Relaxed crystal structures

MnScThO5 (I4mm), relaxed in r2SCAN+U:
{"group": "I4mm", "cell": {"a": 3.664, "c": 14.608}, "sites": [["Mn", "2a", 0, 0, 0], ["Sc", "2a", 0, 0, 0.3721], ["Th", "2a", 0, 0, 0.697], ["O", "2a", 0, 0, 0.1396], ["O", "4b", 0, 0.5, 0.2903], ["O", "4b", 0, 0.5, 0.4667]]}

MnScThO5 (Pbam), relaxed in r2SCAN+U:
{"group": "Pbam", "cell": {"a": 7.585, "b": 8.844, "c": 5.99}, "sites": [["Th", "4g", 0.1473, 0.1776, 0], ["Sc", "4f", 0, 0.5, 0.2632], ["Mn", "4h", 0.4071, 0.3558, 0.5], ["O", "4e", 0, 0, 0.2817], ["O", "4g", 0.1767, 0.4472, 0], ["O", "4h", 0.1561, 0.4145, 0.5], ["O", "8i", 0.3916, 0.22, 0.2376]]}

MnScThO5 (Pnma), relaxed in r2SCAN+U:
{"group": "Pnma", "cell": {"a": 10.218, "b": 3.685, "c": 11.233}, "sites": [["Th", "4c", 0.1127, 0.25, 0.2101], ["Sc", "4c", 0.1323, 0.25, 0.5429], ["Mn", "4c", 0.1899, 0.25, 0.8793], ["O", "4c", 0.4963, 0.25, 0.0973], ["O", "4c", 0.2438, 0.25, 0.0384], ["O", "4c", 0.2347, 0.25, 0.7137], ["O", "4c", 0.4961, 0.25, 0.6461], ["O", "4c", 0.2585, 0.25, 0.3822]]}

MnScThO5 (P-1), relaxed in r2SCAN+U:
{"group": "P-1", "cell": {"a": 32.716, "b": 5.509, "c": 5.528, "alpha": 92.99, "beta": 89.31, "gamma": 89.19}, "sites": [["Sc", "2i", 0.0236, 0.7513, 0.0129], ["Mn", "2i", 0.0221, 0.2526, 0.533], ["Sc", "2i", 0.1361, 0.258, 0.4237], ["Mn", "2i", 0.1347, 0.7582, 0.9484], ["Sc", "2i", 0.0891, 0.7556, 0.4017], ["Mn", "2i", 0.0904, 0.2543, 0.8785], ["Sc", "2i", 0.2474, 0.7617, 0.8396], ["Mn", "2i", 0.2469, 0.2727, 0.3554], ["Sc", "2i", 0.2015, 0.2619, 0.8094], ["Mn", "2i", 0.2037, 0.7611, 0.2923], ["Th", "2i", 0.3278, 0.7785, 0.2467], ["Th", "2i", 0.3277, 0.2469, 0.7467], ["Th", "2i", 0.4137, 0.2596, 0.2567], ["Th", "2i", 0.4132, 0.7548, 0.7563], ["Th", "2i", 0.5, 0.7522, 0.2495], ["O", "2i", 0.0043, 0.0689, 0.2473], ["O", "2i", 0.0316, 0.6223, 0.3841], ["O", "2i", 0.0354, 0.3912, 0.8652], ["O", "2i", 0.1169, 0.5757, 0.6616], ["O", "2i", 0.108, 0.4382, 0.1651], ["O", "2i", 0.144, 0.128, 0.7948], ["O", "2i", 0.1484, 0.8975, 0.2781], ["O", "2i", 0.0811, 0.8853, 0.0304], ["O", "2i", 0.077, 0.1159, 0.5468], ["O", "2i", 0.2292, 0.0825, 0.0691], ["O", "2i", 0.2207, 0.9452, 0.5736], ["O", "2i", 0.26, 0.6387, 0.2081], ["O", "2i", 0.2604, 0.4044, 0.6935], ["O", "2i", 0.1932, 0.3953, 0.4404], ["O", "2i", 0.1896, 0.6184, 0.9658], ["O", "2i", 0.3052, 0.8568, 0.8182], ["O", "2i", 0.3018, 0.1666, 0.3329], ["O", "2i", 0.3728, 0.012, 0.0168], ["O", "2i", 0.373, 0.0086, 0.5124], ["O", "2i", 0.3683, 0.5071, 0.0062], ["O", "2i", 0.3674, 0.5106, 0.5067], ["O", "2i", 0.4576, 0.0031, 0.002], ["O", "2i", 0.4566, 0.0039, 0.5028], ["O", "2i", 0.4557, 0.5037, 0.0041], ["O", "2i", 0.4571, 0.5046, 0.5046]]}

MnScThO5 (P-1), relaxed in r2SCAN+U:
{"group": "P-1", "cell": {"a": 13.03, "b": 5.533, "c": 5.459, "alpha": 93.06, "beta": 90.76, "gamma": 89.01}, "sites": [["Sc", "2i", 0.1972, 0.498, 0.2394], ["Mn", "2i", 0.1988, 0.0131, 0.7472], ["Sc", "2i", 0.0824, -0.0005, 0.1953], ["Mn", "2i", 0.0862, 0.4982, 0.6814], ["Th", "2i", 0.3944, 0.5206, 0.7554], ["Th", "2i", 0.3936, 0.9869, 0.2522], ["O", "2i", 0.1533, 0.8198, 0.4587], ["O", "2i", 0.1285, 0.6809, 0.965], ["O", "2i", 0.2297, 0.3779, 0.6058], ["O", "2i", 0.2327, 0.1418, 0.0923], ["O", "2i", 0.0626, 0.1332, 0.8273], ["O", "2i", 0.0513, 0.3561, 0.351], ["O", "2i", 0.3383, 0.6018, 0.1702], ["O", "2i", 0.3347, 0.9138, 0.6925], ["O", "2i", 0.5117, 0.7442, 0.5011], ["O", "2i", 0.5148, 0.7584, 0.0008]]}

MnScO3 (P-1), relaxed in r2SCAN+U:
{"group": "P-1", "cell": {"a": 5.05, "b": 5.446, "c": 5.516, "alpha": 95.69, "beta": 66.17, "gamma": 59.83}, "sites": [["Sc", "2i", 0.2095, 0.6489, 0.9269], ["Mn", "2i", 0.1989, 0.1555, 0.4522], ["O", "2i", 0.0372, 0.0524, 0.2304], ["O", "2i", 0.2785, 0.4807, 0.2655], ["O", "2i", 0.3179, 0.229, 0.7368]]}

MnScThO5 (Pc), relaxed in r2SCAN+U:
{"group": "Pc", "cell": {"a": 32.537, "b": 5.474, "c": 5.542, "beta": 87.33}, "sites": [["Sc", "2a", 0.0236, 0.7458, 0.022], ["Sc", "2a", 0.1364, 0.2468, 0.4199], ["Sc", "2a", 0.2487, 0.7428, 0.817], ["Sc", "2a", 0.9108, 0.2458, 0.6247], ["Sc", "2a", 0.7977, 0.7469, 0.2341], ["Mn", "2a", 0.9787, 0.2504, 0.9853], ["Mn", "2a", 0.0916, 0.751, 0.3828], ["Mn", "2a", 0.2047, 0.2506, 0.7773], ["Mn", "2a", 0.8659, 0.75, 0.5882], ["Mn", "2a", 0.7542, 0.2533, 0.1926], ["Th", "2a", 0.3307, 0.7661, 0.3093], ["Th", "2a", 0.4171, 0.2521, 0.2721], ["Th", "2a", 0.5043, 0.7518, 0.2475], ["Th", "2a", 0.5914, 0.7488, 0.7228], ["Th", "2a", 0.6779, 0.2395, 0.6889], ["O", "2a", 0.9992, 0.0649, 0.2434], ["O", "2a", 0.0352, 0.6159, 0.3967], ["O", "2a", 0.9672, 0.3958, 0.6705], ["O", "2a", 0.1117, 0.5652, 0.6413], ["O", "2a", 0.1483, 0.1146, 0.793], ["O", "2a", 0.0801, 0.896, 0.068], ["O", "2a", 0.2256, 0.0618, 0.0309], ["O", "2a", 0.2626, 0.6201, 0.1911], ["O", "2a", 0.1924, 0.4024, 0.4681], ["O", "2a", 0.8864, 0.5648, 0.8459], ["O", "2a", 0.9224, 0.1159, 0.9998], ["O", "2a", 0.8545, 0.8954, 0.2741], ["O", "2a", 0.7751, 0.0674, 0.4546], ["O", "2a", 0.8093, 0.611, 0.5996], ["O", "2a", 0.7383, 0.391, 0.8765], ["O", "2a", 0.306, 0.8465, 0.7316], ["O", "2a", 0.7008, 0.1512, 0.2717], ["O", "2a", 0.3758, 0.993, 0.0325], ["O", "2a", 0.3705, 0.5002, 0.0371], ["O", "2a", 0.4605, 0.0006, 0.0097], ["O", "2a", 0.4598, 0.5007, 0.0093], ["O", "2a", 0.6319, 0.0085, 0.9597], ["O", "2a", 0.6366, 0.5004, 0.9597], ["O", "2a", 0.5469, -0.0007, 0.9858], ["O", "2a", 0.5476, 0.4993, 0.9859]]}

MnScO3 (Cc), relaxed in r2SCAN+U:
{"group": "Cc", "cell": {"a": 9.045, "b": 5.202, "c": 5.695, "beta": 54.95}, "sites": [["Sc", "4a", 0.1046, 0.7517, 0.939], ["Mn", "4a", 0.9011, 0.2501, 0.0586], ["O", "4a", 0.9847, 0.0346, 0.2863], ["O", "4a", 0.151, 0.6139, 0.2653], ["O", "4a", 0.8505, 0.429, 0.7487]]}

MnScThO5 (P21/c), relaxed in r2SCAN+U:
{"group": "P2_1/c", "cell": {"a": 12.894, "b": 5.501, "c": 5.516, "beta": 89.15}, "sites": [["Mn", "4e", 0.1989, 0.4912, 0.251], ["Sc", "4e", 0.0872, -0.0001, 0.2024], ["Th", "4e", 0.3928, 0.5139, 0.7603], ["O", "4e", 0.1386, 0.6799, 0.9956], ["O", "4e", 0.062, 0.143, 0.8352], ["O", "4e", 0.2378, 0.3678, 0.5765], ["O", "4e", 0.332, 0.5987, 0.176], ["O", "4e", 0.5123, 0.7422, 0.5012]]}

MnScThO5 (C2/m), relaxed in r2SCAN+U:
{"group": "C2/m", "cell": {"a": 26.53, "b": 5.571, "c": 5.554, "beta": 95.44}, "sites": [["Mn", "4e", 0.25, 0.25, 0], ["Mn", "4i", 0.2466, 0, 0.4892], ["Sc", "4i", 0.135, 0, 0.8105], ["Sc", "4i", 0.3564, 0, 0.6841], ["Th", "4i", 0.0534, 0, 0.2741], ["Th", "4i", 0.4465, 0, 0.2258], ["O", "4g", 0, 0.2494, 0], ["O", "4h", 0, 0.2494, 0.5], ["O", "4i", 0.2089, 0, 0.8409], ["O", "4i", 0.2874, 0, 0.1582], ["O", "8j", 0.1065, 0.2508, 0.0483], ["O", "8j", 0.1061, 0.251, 0.5478], ["O", "8j", 0.2078, 0.2687, 0.351]]}
